Relaxed structures from a DFT study of Ru(C2H5)Cl(CO)3 adsorbed on Ru(0001)

They can include metastable forms and reference structures, such as a clean host or a free molecule. Learned potentials proposed many of the starting structures, and made any amorphous part.

A slab (C5ClH5O3Ru101), relaxed in rev-vdW-DF2 with the first 50 atoms held:
115
Lattice="13.5531 0 0 -6.7765 11.7373 0 0 0 25" pbc="T T F"
Ru 0 1.565 6
Ru 2.711 1.565 6
Ru 5.421 1.565 6
Ru 8.132 1.565 6
Ru 10.842 1.565 6
Ru -1.355 3.912 6
Ru 1.355 3.912 6
Ru 4.066 3.912 6
Ru 6.777 3.912 6
Ru 9.487 3.912 6
Ru -2.711 6.26 6
Ru 0 6.26 6
Ru 2.711 6.26 6
Ru 5.421 6.26 6
Ru 8.132 6.26 6
Ru -4.066 8.607 6
Ru -1.355 8.607 6
Ru 1.355 8.607 6
Ru 4.066 8.607 6
Ru 6.776 8.607 6
Ru -5.421 10.955 6
Ru -2.711 10.955 6
Ru 0 10.955 6
Ru 2.711 10.955 6
Ru 5.421 10.955 6
Ru 1.355 0.782 8.138
Ru 4.066 0.782 8.138
Ru 6.777 0.782 8.138
Ru 9.487 0.782 8.138
Ru 12.198 0.782 8.138
Ru 0 3.13 8.138
Ru 2.711 3.13 8.138
Ru 5.421 3.13 8.138
Ru 8.132 3.13 8.138
Ru 10.843 3.13 8.138
Ru -1.355 5.477 8.138
Ru 1.355 5.477 8.138
Ru 4.066 5.477 8.138
Ru 6.777 5.477 8.138
Ru 9.487 5.477 8.138
Ru -2.711 7.825 8.138
Ru 0 7.825 8.138
Ru 2.711 7.825 8.138
Ru 5.421 7.825 8.138
Ru 8.132 7.825 8.138
Ru -4.066 10.172 8.138
Ru -1.355 10.172 8.138
Ru 1.355 10.172 8.138
Ru 4.066 10.172 8.138
Ru 6.777 10.172 8.138
Ru 8.118 1.56 10.219
Ru 10.855 1.577 10.247
Ru 0.008 1.57 10.272
Ru 2.709 1.562 10.286
Ru 5.428 1.561 10.282
Ru -1.354 3.919 10.276
Ru 1.352 3.91 10.282
Ru 4.06 3.913 10.277
Ru 6.776 3.909 10.271
Ru 9.488 3.92 10.274
Ru -2.712 6.262 10.284
Ru -0.006 6.259 10.277
Ru 2.711 6.257 10.277
Ru 5.424 6.262 10.288
Ru 8.131 6.262 10.281
Ru -4.071 8.61 10.279
Ru -1.358 8.611 10.28
Ru 1.364 8.606 10.276
Ru 4.063 8.609 10.27
Ru 6.773 8.611 10.275
Ru 2.712 10.94 10.258
Ru -5.424 10.953 10.278
Ru -2.714 10.953 10.271
Ru -0.006 10.968 10.296
Ru 5.418 10.953 10.283
Ru 1.355 0.778 12.342
Ru 4.04 0.783 12.343
Ru 9.498 0.785 12.295
Ru 12.226 0.783 12.329
Ru 0.018 3.132 12.337
Ru 2.704 3.128 12.341
Ru 5.375 3.143 12.332
Ru -1.344 5.488 12.34
Ru 1.352 5.482 12.339
Ru 4.061 5.479 12.338
Ru 9.496 5.509 12.333
Ru -2.71 7.829 12.342
Ru -0.002 7.824 12.338
Ru 2.708 7.791 12.343
Ru 5.41 7.842 12.342
Ru 8.13 7.832 12.342
Ru -4.075 10.173 12.344
Ru -1.365 10.15 12.34
Ru 6.768 10.166 12.348
Ru 10.842 3.115 12.379
Ru 8.114 3.152 12.38
Ru 6.749 5.494 12.355
Ru 1.315 10.131 12.402
Ru 4.079 10.158 12.436
Ru 6.75 0.791 12.453
C 2.713 11.016 13.727
C 7.66 3.444 14.411
Ru 8.337 1.615 14.525
C 6.534 0.83 14.617
Cl 10.68 2.555 14.727
O 2.48 11.271 14.919
O 7.219 4.397 14.977
O 5.653 0.485 15.319
C 8.123 1.978 16.653
H 7.081 2.274 16.829
H 8.774 2.842 16.851
H 9.567 0.466 17.292
H 1.108 11.628 17.253
C 8.522 0.762 17.459
H 8.417 0.997 18.535

A slab (C5ClH5O3Ru101), relaxed in rev-vdW-DF2 with the first 50 atoms held:
115
Lattice="13.5531 0 0 -6.7765 11.7373 0 0 0 25" pbc="T T F"
Ru 0 1.565 6
Ru 2.711 1.565 6
Ru 5.421 1.565 6
Ru 8.132 1.565 6
Ru 10.842 1.565 6
Ru -1.355 3.912 6
Ru 1.355 3.912 6
Ru 4.066 3.912 6
Ru 6.777 3.912 6
Ru 9.487 3.912 6
Ru -2.711 6.26 6
Ru 0 6.26 6
Ru 2.711 6.26 6
Ru 5.421 6.26 6
Ru 8.132 6.26 6
Ru -4.066 8.607 6
Ru -1.355 8.607 6
Ru 1.355 8.607 6
Ru 4.066 8.607 6
Ru 6.776 8.607 6
Ru -5.421 10.955 6
Ru -2.711 10.955 6
Ru 0 10.955 6
Ru 2.711 10.955 6
Ru 5.421 10.955 6
Ru 1.355 0.782 8.138
Ru 4.066 0.782 8.138
Ru 6.777 0.782 8.138
Ru 9.487 0.782 8.138
Ru 12.198 0.782 8.138
Ru 0 3.13 8.138
Ru 2.711 3.13 8.138
Ru 5.421 3.13 8.138
Ru 8.132 3.13 8.138
Ru 10.843 3.13 8.138
Ru -1.355 5.477 8.138
Ru 1.355 5.477 8.138
Ru 4.066 5.477 8.138
Ru 6.777 5.477 8.138
Ru 9.487 5.477 8.138
Ru -2.711 7.825 8.138
Ru 0 7.825 8.138
Ru 2.711 7.825 8.138
Ru 5.421 7.825 8.138
Ru 8.132 7.825 8.138
Ru -4.066 10.172 8.138
Ru -1.355 10.172 8.138
Ru 1.355 10.172 8.138
Ru 4.066 10.172 8.138
Ru 6.777 10.172 8.138
Ru 0.008 1.583 10.245
Ru 2.695 10.961 10.25
Ru 2.718 1.565 10.284
Ru 5.418 1.562 10.28
Ru 8.136 1.574 10.268
Ru 10.833 1.563 10.278
Ru -1.353 3.914 10.261
Ru 1.355 3.911 10.279
Ru 4.063 3.916 10.282
Ru 6.776 3.913 10.287
Ru 9.481 3.917 10.261
Ru -2.71 6.253 10.269
Ru -0.007 6.258 10.278
Ru 2.712 6.263 10.277
Ru 5.426 6.262 10.297
Ru 8.136 6.261 10.283
Ru -4.066 8.607 10.275
Ru -1.358 8.608 10.272
Ru 1.362 8.608 10.278
Ru 4.064 8.598 10.262
Ru 6.769 8.6 10.294
Ru 5.421 10.948 10.262
Ru -5.412 10.954 10.274
Ru -2.71 10.955 10.274
Ru -0.005 10.954 10.273
Ru 4.079 0.782 12.34
Ru 6.775 0.789 12.337
Ru 12.174 0.769 12.323
Ru 2.707 3.142 12.341
Ru 5.427 3.127 12.341
Ru 8.11 3.134 12.339
Ru 0.027 3.162 12.329
Ru -1.347 5.486 12.34
Ru 1.352 5.479 12.34
Ru 4.059 5.457 12.341
Ru 6.789 5.464 12.343
Ru 9.484 5.49 12.343
Ru -2.711 7.822 12.339
Ru -0.004 7.818 12.337
Ru 2.68 7.805 12.331
Ru 8.158 7.806 12.34
Ru -4.029 10.15 12.335
Ru -1.348 10.169 12.338
Ru 1.32 10.163 12.329
Ru 6.832 10.179 12.331
Ru 9.492 0.724 12.364
Ru 1.367 0.792 12.353
Ru 5.409 7.798 12.392
Ru 4.046 10.181 12.418
Ru 10.839 3.133 12.484
C 11.021 2.512 14.226
C 4.544 9.56 14.244
Cl -6.646 11.627 14.391
O 4.965 8.501 14.67
Ru 4.311 11.491 14.701
C 2.538 11.324 15.169
O 11.153 2.039 15.315
O 1.451 11.19 15.557
H 5.841 10.546 16.626
C 4.824 10.956 16.716
H 3.821 9.05 17.037
H 11.661 0.228 17.16
C 3.943 10.027 17.526
H 2.944 10.446 17.711
H 4.403 9.836 18.511

A slab (C5ClH5O3Ru101), relaxed in rev-vdW-DF2 with the first 50 atoms held:
115
Lattice="13.5531 0 0 -6.7765 11.7373 0 0 0 25" pbc="T T F"
Ru 0 1.565 6
Ru 2.711 1.565 6
Ru 5.421 1.565 6
Ru 8.132 1.565 6
Ru 10.842 1.565 6
Ru -1.355 3.912 6
Ru 1.355 3.912 6
Ru 4.066 3.912 6
Ru 6.777 3.912 6
Ru 9.487 3.912 6
Ru -2.711 6.26 6
Ru 0 6.26 6
Ru 2.711 6.26 6
Ru 5.421 6.26 6
Ru 8.132 6.26 6
Ru -4.066 8.607 6
Ru -1.355 8.607 6
Ru 1.355 8.607 6
Ru 4.066 8.607 6
Ru 6.776 8.607 6
Ru -5.421 10.955 6
Ru -2.711 10.955 6
Ru 0 10.955 6
Ru 2.711 10.955 6
Ru 5.421 10.955 6
Ru 1.355 0.782 8.138
Ru 4.066 0.782 8.138
Ru 6.777 0.782 8.138
Ru 9.487 0.782 8.138
Ru 12.198 0.782 8.138
Ru 0 3.13 8.138
Ru 2.711 3.13 8.138
Ru 5.421 3.13 8.138
Ru 8.132 3.13 8.138
Ru 10.843 3.13 8.138
Ru -1.355 5.477 8.138
Ru 1.355 5.477 8.138
Ru 4.066 5.477 8.138
Ru 6.777 5.477 8.138
Ru 9.487 5.477 8.138
Ru -2.711 7.825 8.138
Ru 0 7.825 8.138
Ru 2.711 7.825 8.138
Ru 5.421 7.825 8.138
Ru 8.132 7.825 8.138
Ru -4.066 10.172 8.138
Ru -1.355 10.172 8.138
Ru 1.355 10.172 8.138
Ru 4.066 10.172 8.138
Ru 6.777 10.172 8.138
Ru 8.119 1.564 10.231
Ru 0.006 1.57 10.272
Ru 2.709 1.563 10.283
Ru 5.421 1.565 10.296
Ru 10.855 1.579 10.25
Ru -1.356 3.918 10.278
Ru 1.352 3.908 10.285
Ru 4.053 3.911 10.28
Ru 6.779 3.907 10.274
Ru 9.492 3.917 10.267
Ru -2.712 6.26 10.28
Ru -0.007 6.26 10.277
Ru 2.712 6.258 10.279
Ru 5.42 6.26 10.271
Ru 8.132 6.259 10.284
Ru -4.068 8.611 10.275
Ru -1.36 8.608 10.282
Ru 1.363 8.605 10.275
Ru 4.062 8.608 10.264
Ru 6.772 8.613 10.272
Ru 2.713 10.944 10.261
Ru -5.424 10.951 10.277
Ru -2.715 10.957 10.275
Ru -0.002 10.963 10.296
Ru 5.42 10.953 10.277
Ru 1.354 0.777 12.343
Ru 4.028 0.774 12.342
Ru 9.51 0.777 12.309
Ru 12.229 0.782 12.326
Ru 0.013 3.128 12.339
Ru 2.686 3.125 12.34
Ru -1.346 5.486 12.339
Ru 1.35 5.482 12.338
Ru 4.047 5.498 12.33
Ru 6.775 5.519 12.327
Ru 9.477 5.503 12.336
Ru -2.718 7.816 12.342
Ru -0.001 7.822 12.337
Ru 2.711 7.793 12.343
Ru 5.414 7.835 12.336
Ru 8.127 7.833 12.34
Ru -1.365 10.138 12.341
Ru -4.073 10.175 12.342
Ru 6.767 10.167 12.345
Ru 6.735 0.734 12.44
Ru 8.116 3.141 12.404
Ru 10.83 3.118 12.389
Ru 5.383 3.178 12.379
Ru 1.328 10.123 12.398
Ru 4.087 10.152 12.432
C 2.765 11.009 13.74
C 7.077 3.029 14.184
Ru 8.259 1.534 14.516
O 6.014 3.527 14.546
C 6.596 0.445 14.553
Cl 10.487 2.7 14.754
O 2.549 11.243 14.936
O -0.926 11.623 15.277
C 7.947 1.942 16.616
H 6.863 2.004 16.778
H 8.391 2.936 16.769
H 9.682 0.792 17.284
H 1.375 11.624 17.322
C 8.602 0.878 17.47
H 8.474 1.142 18.537

A slab (C5ClH5O3Ru101), relaxed in rev-vdW-DF2 with the first 50 atoms held:
115
Lattice="13.5531 0 0 -6.7765 11.7373 0 0 0 25" pbc="T T F"
Ru 0 1.565 6
Ru 2.711 1.565 6
Ru 5.421 1.565 6
Ru 8.132 1.565 6
Ru 10.842 1.565 6
Ru -1.355 3.912 6
Ru 1.355 3.912 6
Ru 4.066 3.912 6
Ru 6.777 3.912 6
Ru 9.487 3.912 6
Ru -2.711 6.26 6
Ru 0 6.26 6
Ru 2.711 6.26 6
Ru 5.421 6.26 6
Ru 8.132 6.26 6
Ru -4.066 8.607 6
Ru -1.355 8.607 6
Ru 1.355 8.607 6
Ru 4.066 8.607 6
Ru 6.776 8.607 6
Ru -5.421 10.955 6
Ru -2.711 10.955 6
Ru 0 10.955 6
Ru 2.711 10.955 6
Ru 5.421 10.955 6
Ru 1.355 0.782 8.138
Ru 4.066 0.782 8.138
Ru 6.777 0.782 8.138
Ru 9.487 0.782 8.138
Ru 12.198 0.782 8.138
Ru 0 3.13 8.138
Ru 2.711 3.13 8.138
Ru 5.421 3.13 8.138
Ru 8.132 3.13 8.138
Ru 10.843 3.13 8.138
Ru -1.355 5.477 8.138
Ru 1.355 5.477 8.138
Ru 4.066 5.477 8.138
Ru 6.777 5.477 8.138
Ru 9.487 5.477 8.138
Ru -2.711 7.825 8.138
Ru 0 7.825 8.138
Ru 2.711 7.825 8.138
Ru 5.421 7.825 8.138
Ru 8.132 7.825 8.138
Ru -4.066 10.172 8.138
Ru -1.355 10.172 8.138
Ru 1.355 10.172 8.138
Ru 4.066 10.172 8.138
Ru 6.777 10.172 8.138
Ru 9.508 3.919 10.234
Ru 0.001 1.566 10.28
Ru 2.708 1.563 10.274
Ru 5.417 1.569 10.279
Ru 8.126 1.557 10.26
Ru 10.835 1.577 10.28
Ru -1.354 3.904 10.272
Ru 1.351 3.914 10.277
Ru 4.065 3.904 10.294
Ru 6.767 3.908 10.284
Ru -2.707 6.269 10.258
Ru 0.007 6.261 10.255
Ru 2.712 6.256 10.285
Ru 5.409 6.258 10.271
Ru 8.127 6.257 10.261
Ru -4.066 8.617 10.28
Ru -1.353 8.6 10.273
Ru 1.352 8.609 10.28
Ru 4.066 8.61 10.277
Ru 6.778 8.616 10.279
Ru 2.711 10.95 10.276
Ru -5.423 10.958 10.275
Ru -2.715 10.96 10.278
Ru -0.001 10.956 10.28
Ru 5.423 10.956 10.277
Ru 6.774 0.739 12.326
Ru 1.353 0.783 12.345
Ru 4.054 0.768 12.338
Ru 9.491 0.751 12.333
Ru 12.198 0.777 12.338
Ru 0.017 3.104 12.344
Ru 2.687 3.127 12.341
Ru 1.369 5.477 12.339
Ru 4.04 5.487 12.341
Ru 6.761 5.512 12.34
Ru 9.484 5.485 12.328
Ru 0.007 7.835 12.339
Ru 2.715 7.821 12.34
Ru 5.384 7.844 12.328
Ru -2.694 7.865 12.327
Ru -4.06 10.18 12.339
Ru -1.356 10.167 12.338
Ru 1.352 10.167 12.339
Ru 4.067 10.175 12.339
Ru 6.774 10.183 12.341
Ru 5.4 3.123 12.393
Ru 8.125 3.084 12.394
Ru 10.825 3.114 12.365
Ru 8.133 7.836 12.355
Ru -1.343 5.479 12.462
C 7.368 3.251 14.226
C -2.029 5.269 14.18
Cl 7.985 6.316 14.409
O 6.243 3.094 14.664
Ru 9.161 3.997 14.678
C 9.844 2.369 15.204
O -2.476 5.155 15.286
O 10.219 1.36 15.639
H 7.454 4.665 16.584
C 8.377 4.074 16.69
H 8.087 3.066 17.013
H 9.618 5.744 17.369
C 9.352 4.718 17.658
H 10.286 4.146 17.758
H 8.891 4.769 18.66
